Relaxed structures from a DFT study of atomic F adsorbed on bare monoclinic ZrO2(-111)

They can include metastable forms and reference structures, such as a clean host or a free molecule. Learned potentials proposed many of the starting structures, and made any amorphous part.

A slab (FO72Zr36, net moment 1 μB), relaxed in r2SCAN+rVV10 with the first 36 atoms held:
109
Lattice="11.9703 0 0 -4.9808 11.1149 0 0 0 26" pbc="T T F"
O 8.003 3.232 5
O 2.352 6.937 5
O -3.298 10.642 5
O 10.682 0.442 5.446
O 5.032 4.147 5.446
O -0.619 7.852 5.446
O 4.436 0.532 5.537
O -1.214 4.237 5.537
O 5.106 7.942 5.537
O 8.232 0.659 5.926
Zr 9.528 2.347 5.899
O 2.582 4.364 5.926
Zr 3.877 6.052 5.899
O -3.069 8.069 5.926
Zr -1.773 9.757 5.899
O 1.8 2.027 6.142
O 8.12 5.732 6.142
O 2.47 9.437 6.142
Zr 3.832 2.599 6.155
Zr -1.819 6.304 6.155
Zr 4.501 10.009 6.155
Zr 6.307 0.128 6.431
Zr 0.589 0.353 6.428
Zr 0.657 3.833 6.431
Zr 6.909 4.058 6.428
Zr 6.976 7.538 6.431
Zr 1.258 7.763 6.428
O 5.876 2.143 6.948
O 0.226 5.848 6.948
O 6.546 9.553 6.948
O -0.562 2.257 7.149
O 5.758 5.962 7.149
O 0.108 9.667 7.149
O 8.593 3.098 7.498
O 2.943 6.803 7.498
O -2.708 10.508 7.498
O 3.772 2.965 8.146
O -1.871 6.68 8.125
O 4.451 10.38 8.141
O 6.697 0.227 8.512
O 1.052 3.916 8.513
O 7.364 7.626 8.51
O 0.253 0.316 8.74
O 6.567 4.014 8.736
O 0.901 7.716 8.738
Zr 5.533 2.079 9.047
Zr 6.21 9.479 9.048
Zr -0.093 5.769 9.056
O 4.246 0.477 9.181
O -1.4 4.168 9.157
O 4.921 7.889 9.192
Zr -0.273 2.299 9.288
Zr 6.024 6.011 9.3
Zr 0.404 9.709 9.305
Zr 8.629 3.595 9.488
Zr 2.943 7.314 9.51
Zr -2.678 11.033 9.522
O 9.747 1.723 9.623
O 4.091 5.431 9.585
Zr -2.844 7.55 9.727
O -1.542 9.134 9.653
Zr 8.44 0.121 9.767
Zr 2.793 3.861 9.792
O 1.787 1.905 10.099
O 8.097 5.591 10.069
O 2.459 9.312 10.06
O 7.301 1.991 10.305
O 1.651 5.685 10.3
O -4 9.4 10.294
O -1.178 6.549 10.633
O 4.581 2.961 10.68
O 5.251 10.353 10.678
O -0.227 2.867 11.307
O 6.089 6.519 11.331
O 0.478 10.349 11.29
O 8.92 3.667 11.633
O 3.331 7.345 11.589
O -2.382 11.068 11.66
O -3.188 7.465 11.847
O 8.125 0.067 11.871
O 2.477 3.808 11.912
Zr 7.849 5.503 12.243
O 0.789 7.659 12.162
Zr 1.466 1.864 12.375
Zr 7.713 2.076 12.377
Zr 2.098 9.229 12.406
Zr -3.604 9.47 12.374
Zr 2.058 5.855 12.48
Zr -1.125 7.055 12.59
Zr 5.202 10.748 12.644
O 0.238 0.162 12.659
Zr 4.549 3.321 12.657
O 6.613 3.933 12.747
O 5.814 1.564 12.934
Zr -1.143 3.596 12.912
Zr 5.008 7.283 12.879
Zr -0.499 10.995 12.885
O 0.14 5.34 12.972
O 6.495 8.855 12.975
O 9.594 1.688 13.245
O 4.131 5.319 13.162
O -1.728 9.077 13.236
O -2.34 5.461 13.318
O 4.04 9.207 13.288
O 3.334 1.761 13.351
O 0.358 2.688 13.803
O 0.973 10.018 13.804
O 6.685 6.395 13.89
F 2.529 7.152 14.019

A slab (FO72Zr36, net moment 1 μB), relaxed in r2SCAN+rVV10 with the first 36 atoms held:
109
Lattice="11.9703 0 0 -4.9808 11.1149 0 0 0 26" pbc="T T F"
O 8.003 3.232 5
O 2.352 6.937 5
O -3.298 10.642 5
O 10.682 0.442 5.446
O 5.032 4.147 5.446
O -0.619 7.852 5.446
O 4.436 0.532 5.537
O -1.214 4.237 5.537
O 5.106 7.942 5.537
O 8.232 0.659 5.926
Zr 9.528 2.347 5.899
O 2.582 4.364 5.926
Zr 3.877 6.052 5.899
O -3.069 8.069 5.926
Zr -1.773 9.757 5.899
O 1.8 2.027 6.142
O 8.12 5.732 6.142
O 2.47 9.437 6.142
Zr 3.832 2.599 6.155
Zr -1.819 6.304 6.155
Zr 4.501 10.009 6.155
Zr 6.307 0.128 6.431
Zr 0.589 0.353 6.428
Zr 0.657 3.833 6.431
Zr 6.909 4.058 6.428
Zr 6.976 7.538 6.431
Zr 1.258 7.763 6.428
O 5.876 2.143 6.948
O 0.226 5.848 6.948
O 6.546 9.553 6.948
O -0.562 2.257 7.149
O 5.758 5.962 7.149
O 0.108 9.667 7.149
O 8.593 3.098 7.498
O 2.943 6.803 7.498
O -2.708 10.508 7.498
O 3.781 2.97 8.141
O -1.878 6.67 8.146
O 4.448 10.385 8.125
O 6.694 0.216 8.51
O 1.047 3.932 8.511
O 7.372 7.62 8.514
O 0.23 0.306 8.738
O 6.573 4.02 8.74
O 0.916 7.719 8.736
Zr 5.54 2.069 9.048
Zr -0.117 5.784 9.046
Zr 6.227 9.474 9.056
O 4.251 0.479 9.193
O -1.404 4.181 9.181
O 4.92 7.872 9.158
Zr -0.266 2.299 9.304
Zr 6.047 6.003 9.288
Zr 0.373 9.716 9.3
Zr 8.623 3.622 9.522
Zr 2.978 7.299 9.488
Zr -2.707 11.018 9.51
O 4.096 5.428 9.622
O -1.56 9.135 9.585
Zr 8.456 0.139 9.728
O 9.758 1.724 9.652
Zr 2.789 3.826 9.767
Zr -2.857 7.565 9.793
O 1.789 1.902 10.059
O 8.106 5.609 10.1
O 2.447 9.295 10.07
O 7.301 1.99 10.294
O 1.651 5.695 10.305
O -4 9.39 10.3
O 5.143 10.254 10.634
O 4.581 2.943 10.678
O -1.069 6.666 10.679
O -0.192 2.937 11.29
O 6.092 6.571 11.307
O 0.438 10.223 11.332
O 3.269 7.371 11.633
O -2.321 11.049 11.59
O 8.918 3.657 11.66
O 8.112 0.054 11.847
O 2.474 3.77 11.87
O -3.174 7.512 11.913
O 0.12 0.247 12.168
Zr 2.198 9.207 12.243
Zr 1.428 1.82 12.406
Zr 7.696 2.059 12.374
Zr 7.785 5.568 12.375
Zr 2.062 5.78 12.377
Zr -3.593 9.559 12.482
Zr 4.533 3.336 12.644
Zr 5.194 10.759 12.591
O 6.558 3.865 12.661
Zr -1.101 7.024 12.657
O 0.963 7.636 12.748
Zr -1.169 3.583 12.885
O 0.163 5.267 12.933
Zr 5.176 7.3 12.912
Zr -0.643 10.986 12.88
O 5.823 1.445 12.974
O 6.459 9.043 12.973
O 9.572 1.666 13.236
O 3.943 5.392 13.245
O -1.517 9.021 13.161
O 3.369 1.796 13.29
O 3.979 9.165 13.318
O -2.317 5.464 13.351
O 0.303 2.607 13.804
O 6.677 6.392 13.803
O 1.035 10.1 13.891
F -3.116 10.85 14.021
